Relaxed structures from a DFT study of interstitial Cu at the 90° Shockley partial in Si (Fd-3m)

They can include metastable forms and reference structures, such as a clean host or a free molecule. Learned potentials proposed many of the starting structures, and made any amorphous part.

The defect in the dipole's cell (CuSi576, charge +1), relaxed in r2SCAN:
577
Lattice="18.8602 -18.9094 0.0129 21.0645 18.9094 -0.0214 0 0 15.3992" pbc="T T T"
Si 19.646 -16.149 0.015
Si 21.834 -15.347 0.018
Si 15.079 -12.986 0.009
Si 21.74 -12.991 0.013
Si 17.3 -12.195 0.015
Si 23.924 -12.162 0.012
Si 10.549 -9.858 0.017
Si 17.265 -9.831 0.012
Si 23.897 -9.821 0.008
Si 19.49 -9.049 0.011
Si 19.519 -6.689 0.012
Si 26.122 -6.704 0.001
Si 8.258 -5.883 0.01
Si 15.07 -5.895 0.005
Si 21.747 -5.902 0.009
Si 28.334 -5.942 0.022
Si 28.369 -3.599 0.028
Si 15.168 -3.529 0.004
Si 21.85 -3.543 0.009
Si 3.681 -2.758 0.019
Si 17.442 -2.755 0.005
Si 24.085 -2.755 0.001
Si 17.738 -0.406 0.014
Si 1.085 0.397 0.025
Si 19.977 0.399 -0.004
Si 20.259 2.748 0.007
Si 7.341 2.79 0.001
Si 13.745 2.894 0.017
Si 29.337 3.426 0.018
Si 22.509 3.544 0.007
Si 15.954 3.605 0.008
Si 36.257 3.563 -0.01
Si 29.362 5.828 0.024
Si 16.015 5.94 0.01
Si 22.616 5.902 0.005
Si 31.605 6.649 -0.009
Si 18.225 6.711 0.004
Si 24.86 6.678 0.008
Si 24.892 9.045 0.004
Si 11.643 9.061 -0.009
Si 18.247 9.058 0.006
Si 13.848 9.824 0.026
Si 20.455 9.848 -0.001
Si 27.127 9.828 0.015
Si 20.422 12.204 -0.005
Si 27.103 12.204 0.002
Si 16.016 12.947 -0.005
Si 22.631 12.994 -0.005
Si 22.537 15.353 -0.009
Si 18.106 16.132 -0.014
Si 30.583 -2.881 0.145
Si 3.351 -0.399 0.079
Si 7.63 0.428 0.071
Si 13.825 12.157 0.058
Si 13.349 0.613 0.263
Si 31.099 -0.626 0.614
Si 11.136 0.616 1.254
Si 33.35 -0.632 1.581
Si 11.719 -3.423 1.806
Si 10.579 2.867 1.76
Si 16.337 -16.142 1.932
Si 18.537 -15.341 1.942
Si 18.427 -12.985 1.938
Si 25.025 -12.96 1.923
Si 13.906 -12.251 1.937
Si 20.634 -12.196 1.937
Si 13.893 -9.857 1.93
Si 20.598 -9.841 1.933
Si 27.185 -9.822 1.908
Si 16.135 -9.061 1.939
Si 29.404 -9.1 1.927
Si 9.429 -9.039 1.943
Si 22.806 -9.043 1.935
Si 29.396 -6.78 1.934
Si 16.166 -6.684 1.941
Si 22.831 -6.693 1.933
Si 9.434 -6.634 1.93
Si 18.414 -5.907 1.938
Si 25.047 -5.914 1.927
Si 11.687 -5.822 1.869
Si 25.131 -3.563 1.929
Si 4.834 -3.535 1.948
Si 18.517 -3.543 1.941
Si 33.728 -2.915 1.948
Si 20.768 -2.752 1.931
Si 14.057 -2.7 1.908
Si 21.044 -0.4 1.914
Si 27.576 -0.442 1.891
Si 23.317 0.39 1.865
Si 37.719 0.409 1.896
Si 23.619 2.739 1.92
Si 4.078 2.76 1.933
Si 16.967 2.756 1.937
Si 32.809 3.432 1.908
Si 19.193 3.547 1.934
Si 25.913 3.491 1.917
Si 6.229 3.607 1.905
Si 12.713 3.729 1.921
Si 32.713 5.843 1.929
Si 19.296 5.902 1.93
Si 25.985 5.868 1.922
Si 12.735 6.036 1.931
Si 14.95 6.738 1.935
Si 21.52 6.698 1.929
Si 8.343 6.766 1.862
Si 28.266 9.029 1.938
Si 14.953 9.065 1.946
Si 21.554 9.057 1.927
Si 17.151 9.847 1.931
Si 23.779 9.845 1.926
Si 17.117 12.191 1.929
Si 23.755 12.21 1.923
Si 19.309 12.985 1.922
Si 25.979 13.008 1.926
Si 19.213 15.336 1.91
Si 21.398 16.141 1.914
Si 21.088 18.5 1.923
Si 31.589 -6.018 2.021
Si 27.351 -2.8 1.961
Si 7.057 -2.706 1.956
Si 14.53 -0.372 2.01
Si 4.48 0.414 1.999
Si 16.747 0.402 1.961
Si 30.336 2.658 2.041
Si 28.247 6.628 1.961
Si 31.552 -3.693 2.091
Si 6.793 -0.339 2.107
Si 29.794 0.31 2.324
Cu 32.199 1.188 2.582
Si 11.234 -0.341 3.462
Si 34.264 0.34 3.722
Si 9.47 3.682 3.695
Si 26.089 -9.073 3.84
Si 12.776 -9.029 3.848
Si 12.792 -6.629 3.825
Si 10.659 -2.648 3.754
Si 24.287 -0.408 3.827
Si 36.591 -0.421 3.766
Si 1.105 0.406 3.844
Si 26.504 0.372 3.788
Si 13.686 2.782 3.828
Si 22.523 3.541 3.846
Si 36.241 3.537 3.834
Si 22.627 5.904 3.848
Si 9.45 6.007 3.764
Si 24.873 6.684 3.845
Si 24.909 9.06 3.846
Si 20.413 12.194 3.848
Si 27.146 12.252 3.847
Si 22.62 12.983 3.846
Si 22.52 15.34 3.84
Si 18.11 16.14 3.833
Si 19.652 -16.145 3.868
Si 21.837 -15.341 3.869
Si 15.067 -13.007 3.86
Si 21.736 -12.991 3.862
Si 17.293 -12.212 3.861
Si 23.928 -12.195 3.858
Si 10.546 -9.863 3.865
Si 23.889 -9.852 3.856
Si 17.263 -9.847 3.859
Si 19.489 -9.06 3.858
Si 19.519 -6.7 3.857
Si 26.089 -6.746 3.852
Si 28.304 -6.047 3.857
Si 15.054 -5.868 3.864
Si 21.744 -5.906 3.857
Si 8.321 -5.803 3.864
Si 28.322 -3.74 3.87
Si 21.845 -3.551 3.853
Si 34.816 -3.611 3.894
Si 15.127 -3.491 3.87
Si 8.31 -3.388 3.854
Si 3.655 -2.767 3.863
Si 24.071 -2.762 3.851
Si 17.42 -2.742 3.867
Si 3.337 -0.407 3.869
Si 17.722 -0.393 3.922
Si 13.431 0.425 3.901
Si 19.994 0.397 3.873
Si 20.271 2.749 3.855
Si 26.973 2.699 3.883
Si 34.004 2.731 3.861
Si 7.296 2.892 3.856
Si 15.902 3.554 3.857
Si 29.348 5.824 3.92
Si 15.993 5.906 3.86
Si 31.598 6.642 3.871
Si 18.207 6.688 3.853
Si 11.643 6.771 3.852
Si 18.236 9.039 3.851
Si 11.637 9.091 3.86
Si 13.855 9.814 3.878
Si 20.444 9.838 3.852
Si 27.149 9.859 3.855
Si 13.839 12.137 3.911
Si 16.017 12.953 3.863
Si 30.456 -2.883 4.031
Si 29.308 3.423 4.007
Si 7.704 0.602 4.123
Si 29.902 -0.636 4.546
Si 9.908 0.607 5.123
Si 27.682 -0.618 5.531
Si 10.446 2.851 5.628
Si 11.71 -3.433 5.739
Si 33.407 -0.444 5.738
Si 37.694 0.397 5.703
Si 8.357 6.746 5.714
Si 21.103 18.507 5.737
Si 16.309 -16.154 5.79
Si 18.516 -15.354 5.792
Si 18.415 -12.996 5.79
Si 25.024 -12.945 5.796
Si 13.943 -12.202 5.786
Si 20.624 -12.207 5.788
Si 20.587 -9.852 5.787
Si 13.916 -9.827 5.771
Si 27.193 -9.831 5.76
Si 22.795 -9.061 5.78
Si 29.399 -9.069 5.795
Si 9.427 -9.044 5.792
Si 16.152 -9.046 5.782
Si 16.18 -6.679 5.778
Si 22.814 -6.715 5.783
Si 29.394 -6.748 5.804
Si 9.433 -6.643 5.786
Si 31.599 -6.009 5.846
Si 18.425 -5.905 5.781
Si 25.025 -5.946 5.777
Si 11.681 -5.83 5.763
Si 4.818 -3.553 5.779
Si 25.082 -3.611 5.781
Si 18.53 -3.546 5.78
Si 27.292 -2.901 5.774
Si 20.78 -2.751 5.78
Si 33.7 -2.804 5.796
Si 7.027 -2.709 5.77
Si 14.017 -2.694 5.818
Si 21.06 -0.401 5.792
Si 4.319 0.407 5.82
Si 16.589 0.408 5.846
Si 23.298 0.403 5.775
Si 16.955 2.75 5.785
Si 4.082 2.772 5.782
Si 23.595 2.753 5.783
Si 19.189 3.54 5.777
Si 25.867 3.53 5.788
Si 32.852 3.524 5.803
Si 6.238 3.629 5.8
Si 12.659 3.583 5.754
Si 12.703 5.928 5.763
Si 19.294 5.899 5.778
Si 25.968 5.895 5.782
Si 32.784 5.894 5.785
Si 14.915 6.694 5.785
Si 21.522 6.688 5.774
Si 28.223 6.666 5.815
Si 14.936 9.034 5.8
Si 21.554 9.049 5.774
Si 28.257 9.052 5.788
Si 17.143 9.816 5.777
Si 23.78 9.833 5.773
Si 17.12 12.158 5.775
Si 23.75 12.198 5.768
Si 19.304 12.986 5.77
Si 25.971 12.992 5.77
Si 19.215 15.344 5.767
Si 21.404 16.145 5.764
Si 31.575 -3.688 5.901
Si 6.528 -0.375 5.883
Si 14.266 -0.333 5.947
Si 30.636 2.677 5.899
Si 31.225 0.367 6.182
Si 9.815 -0.373 7.308
Si 26.768 0.332 7.545
Si 10.408 -2.681 7.596
Si 24.447 -0.412 7.642
Si 34.521 0.375 7.61
Si 9.466 3.675 7.587
Si 9.442 5.997 7.641
Si 19.646 -16.15 7.717
Si 21.833 -15.347 7.718
Si 15.075 -12.992 7.715
Si 21.74 -12.99 7.713
Si 17.296 -12.199 7.716
Si 23.924 -12.162 7.712
Si 10.548 -9.858 7.719
Si 17.263 -9.834 7.713
Si 23.898 -9.82 7.708
Si 19.489 -9.051 7.711
Si 12.785 -9.049 7.698
Si 26.106 -9.041 7.686
Si 12.814 -6.664 7.675
Si 19.518 -6.691 7.712
Si 26.125 -6.701 7.701
Si 8.258 -5.882 7.71
Si 15.07 -5.894 7.705
Si 21.746 -5.902 7.709
Si 28.337 -5.936 7.724
Si 28.38 -3.591 7.733
Si 34.809 -3.638 7.694
Si 8.185 -3.509 7.698
Si 15.167 -3.528 7.704
Si 21.849 -3.543 7.71
Si 3.68 -2.758 7.718
Si 17.441 -2.755 7.705
Si 24.083 -2.754 7.703
Si 17.738 -0.406 7.714
Si 36.727 -0.414 7.661
Si 1.081 0.396 7.726
Si 19.976 0.399 7.696
Si 20.258 2.749 7.707
Si 27.021 2.693 7.67
Si 34.02 2.709 7.718
Si 7.342 2.79 7.7
Si 13.745 2.894 7.716
Si 22.507 3.545 7.708
Si 15.954 3.605 7.707
Si 36.229 3.553 7.703
Si 29.361 5.832 7.724
Si 16.015 5.94 7.709
Si 22.615 5.903 7.705
Si 11.646 6.738 7.683
Si 18.225 6.711 7.704
Si 24.859 6.679 7.709
Si 31.606 6.651 7.706
Si 24.891 9.046 7.704
Si 11.643 9.059 7.691
Si 18.247 9.057 7.706
Si 13.848 9.821 7.726
Si 20.455 9.849 7.699
Si 27.126 9.829 7.715
Si 20.421 12.204 7.696
Si 27.102 12.204 7.701
Si 16.019 12.937 7.692
Si 22.63 12.994 7.694
Si 22.536 15.353 7.692
Si 18.104 16.132 7.69
Si 3.348 -0.4 7.777
Si 7.631 0.427 7.77
Si 29.328 3.434 7.752
Si 13.826 12.154 7.759
Si 30.593 -2.859 7.858
Si 13.35 0.612 7.963
Si 31.132 -0.616 8.364
Si 11.136 0.616 8.954
Si 33.337 -0.608 9.361
Si 11.719 -3.423 9.505
Si 10.579 2.867 9.459
Si 16.33 -16.145 9.637
Si 18.53 -15.342 9.641
Si 18.426 -12.986 9.637
Si 25.025 -12.96 9.622
Si 13.898 -12.251 9.637
Si 20.633 -12.196 9.636
Si 13.894 -9.859 9.629
Si 20.598 -9.841 9.633
Si 27.186 -9.821 9.607
Si 16.134 -9.06 9.639
Si 29.404 -9.099 9.626
Si 9.429 -9.037 9.644
Si 22.806 -9.042 9.634
Si 29.399 -6.78 9.633
Si 16.166 -6.684 9.641
Si 22.833 -6.692 9.632
Si 9.434 -6.633 9.631
Si 18.413 -5.906 9.637
Si 25.048 -5.911 9.626
Si 11.687 -5.822 9.569
Si 25.137 -3.559 9.629
Si 4.833 -3.536 9.648
Si 18.516 -3.542 9.641
Si 33.746 -2.897 9.633
Si 20.767 -2.751 9.631
Si 14.057 -2.7 9.608
Si 21.044 -0.4 9.614
Si 27.607 -0.431 9.586
Si 23.315 0.391 9.566
Si 37.714 0.404 9.609
Si 23.619 2.74 9.62
Si 4.079 2.76 9.632
Si 16.967 2.756 9.637
Si 32.733 3.39 9.63
Si 19.193 3.548 9.635
Si 25.912 3.491 9.618
Si 6.23 3.607 9.604
Si 12.713 3.729 9.621
Si 32.722 5.805 9.622
Si 19.296 5.903 9.631
Si 25.987 5.868 9.623
Si 12.735 6.036 9.631
Si 14.95 6.737 9.635
Si 21.52 6.698 9.629
Si 8.343 6.766 9.562
Si 28.266 9.031 9.638
Si 14.954 9.064 9.646
Si 21.554 9.058 9.627
Si 17.152 9.846 9.631
Si 23.779 9.846 9.627
Si 17.117 12.189 9.63
Si 23.755 12.21 9.623
Si 19.309 12.987 9.622
Si 25.978 13.007 9.627
Si 19.212 15.337 9.614
Si 21.397 16.142 9.615
Si 21.084 18.501 9.623
Si 31.591 -6.016 9.721
Si 27.353 -2.788 9.658
Si 7.057 -2.706 9.656
Si 14.53 -0.372 9.71
Si 4.48 0.413 9.697
Si 16.748 0.402 9.662
Si 30.385 2.645 9.731
Si 28.248 6.631 9.661
Si 31.574 -3.692 9.788
Si 6.793 -0.34 9.805
Si 29.803 0.34 10.017
Si 11.234 -0.342 11.162
Si 34.256 0.339 11.368
Si 9.47 3.682 11.394
Si 26.089 -9.072 11.539
Si 12.776 -9.028 11.545
Si 26.09 -6.745 11.55
Si 12.792 -6.628 11.524
Si 24.072 -2.76 11.548
Si 10.659 -2.648 11.453
Si 24.292 -0.406 11.525
Si 36.568 -0.418 11.477
Si 1.109 0.405 11.54
Si 26.51 0.369 11.478
Si 33.994 2.706 11.52
Si 13.686 2.782 11.528
Si 22.524 3.541 11.547
Si 36.217 3.536 11.529
Si 22.627 5.904 11.549
Si 9.45 6.006 11.464
Si 24.874 6.683 11.545
Si 24.909 9.059 11.546
Si 20.413 12.193 11.548
Si 27.146 12.252 11.547
Si 22.62 12.984 11.546
Si 22.519 15.34 11.539
Si 18.108 16.145 11.536
Si 19.655 -16.146 11.564
Si 21.839 -15.341 11.567
Si 15.069 -13.007 11.555
Si 21.736 -12.991 11.561
Si 17.292 -12.21 11.559
Si 23.928 -12.194 11.557
Si 10.548 -9.866 11.563
Si 23.89 -9.852 11.555
Si 17.264 -9.846 11.558
Si 19.489 -9.059 11.557
Si 19.52 -6.699 11.556
Si 28.305 -6.045 11.553
Si 15.054 -5.868 11.563
Si 21.744 -5.905 11.556
Si 8.321 -5.802 11.564
Si 28.327 -3.738 11.562
Si 34.817 -3.612 11.583
Si 15.127 -3.491 11.569
Si 21.846 -3.55 11.552
Si 8.31 -3.388 11.554
Si 3.655 -2.768 11.563
Si 17.42 -2.742 11.567
Si 3.339 -0.407 11.567
Si 17.723 -0.392 11.622
Si 13.431 0.425 11.601
Si 19.995 0.397 11.573
Si 20.272 2.749 11.556
Si 26.984 2.696 11.578
Si 7.296 2.892 11.555
Si 15.902 3.554 11.558
Si 29.356 5.824 11.615
Si 15.992 5.906 11.56
Si 31.607 6.639 11.553
Si 18.207 6.69 11.555
Si 11.643 6.771 11.552
Si 18.236 9.041 11.553
Si 11.638 9.09 11.558
Si 13.856 9.813 11.577
Si 20.444 9.838 11.552
Si 27.149 9.859 11.556
Si 13.841 12.134 11.608
Si 16.018 12.955 11.564
Si 30.461 -2.876 11.72
Si 29.32 3.425 11.673
Si 7.704 0.602 11.822
Si 29.902 -0.626 12.218
Si 9.907 0.607 12.823
Si 27.694 -0.62 13.22
Si 10.446 2.851 13.327
Si 11.71 -3.433 13.439
Si 33.414 -0.431 13.398
Si 37.709 0.397 13.389
Si 8.357 6.746 13.414
Si 21.11 18.509 13.436
Si 16.316 -16.153 13.472
Si 18.52 -15.353 13.486
Si 18.417 -12.995 13.487
Si 25.024 -12.945 13.495
Si 13.945 -12.2 13.479
Si 20.625 -12.206 13.487
Si 20.588 -9.851 13.485
Si 13.917 -9.825 13.468
Si 27.193 -9.831 13.459
Si 22.796 -9.06 13.479
Si 29.399 -9.069 13.494
Si 9.428 -9.045 13.489
Si 16.152 -9.045 13.48
Si 16.181 -6.678 13.477
Si 22.814 -6.714 13.482
Si 29.394 -6.747 13.501
Si 9.433 -6.644 13.486
Si 31.6 -6.009 13.541
Si 18.425 -5.904 13.48
Si 25.025 -5.946 13.475
Si 11.681 -5.83 13.463
Si 4.819 -3.552 13.479
Si 25.083 -3.611 13.477
Si 18.531 -3.546 13.479
Si 27.292 -2.901 13.465
Si 20.781 -2.751 13.479
Si 33.7 -2.794 13.485
Si 7.027 -2.709 13.47
Si 14.017 -2.694 13.518
Si 21.063 -0.402 13.492
Si 4.32 0.408 13.52
Si 16.589 0.408 13.546
Si 23.302 0.403 13.473
Si 16.954 2.75 13.485
Si 4.082 2.772 13.481
Si 23.6 2.752 13.482
Si 19.189 3.54 13.477
Si 25.874 3.527 13.481
Si 32.866 3.517 13.473
Si 6.238 3.629 13.499
Si 12.659 3.583 13.454
Si 12.703 5.928 13.462
Si 19.294 5.899 13.478
Si 25.971 5.893 13.481
Si 32.789 5.888 13.471
Si 14.915 6.695 13.485
Si 21.522 6.688 13.474
Si 28.227 6.662 13.509
Si 14.936 9.035 13.5
Si 21.554 9.048 13.474
Si 28.258 9.049 13.489
Si 17.142 9.819 13.48
Si 23.78 9.833 13.473
Si 17.118 12.163 13.476
Si 23.75 12.198 13.468
Si 19.305 12.986 13.47
Si 25.971 12.992 13.47
Si 19.216 15.342 13.462
Si 21.404 16.145 13.465
Si 31.578 -3.687 13.588
Si 6.528 -0.374 13.582
Si 14.266 -0.333 13.647
Si 30.647 2.679 13.571
Si 31.23 0.373 13.847
Si 9.814 -0.373 15.008
Si 26.777 0.329 15.234
Si 10.408 -2.681 15.296
Si 24.45 -0.413 15.341
Si 36.744 -0.414 15.345
Si 34.545 0.385 15.264
Si 9.466 3.675 15.287
Si 9.442 5.998 15.341
Si 12.786 -9.05 15.396
Si 26.105 -9.043 15.385
Si 12.814 -6.664 15.374
Si 34.803 -3.622 15.39
Si 8.185 -3.509 15.398
Si 27.024 2.689 15.369
Si 34.055 2.721 15.381
Si 11.646 6.739 15.382
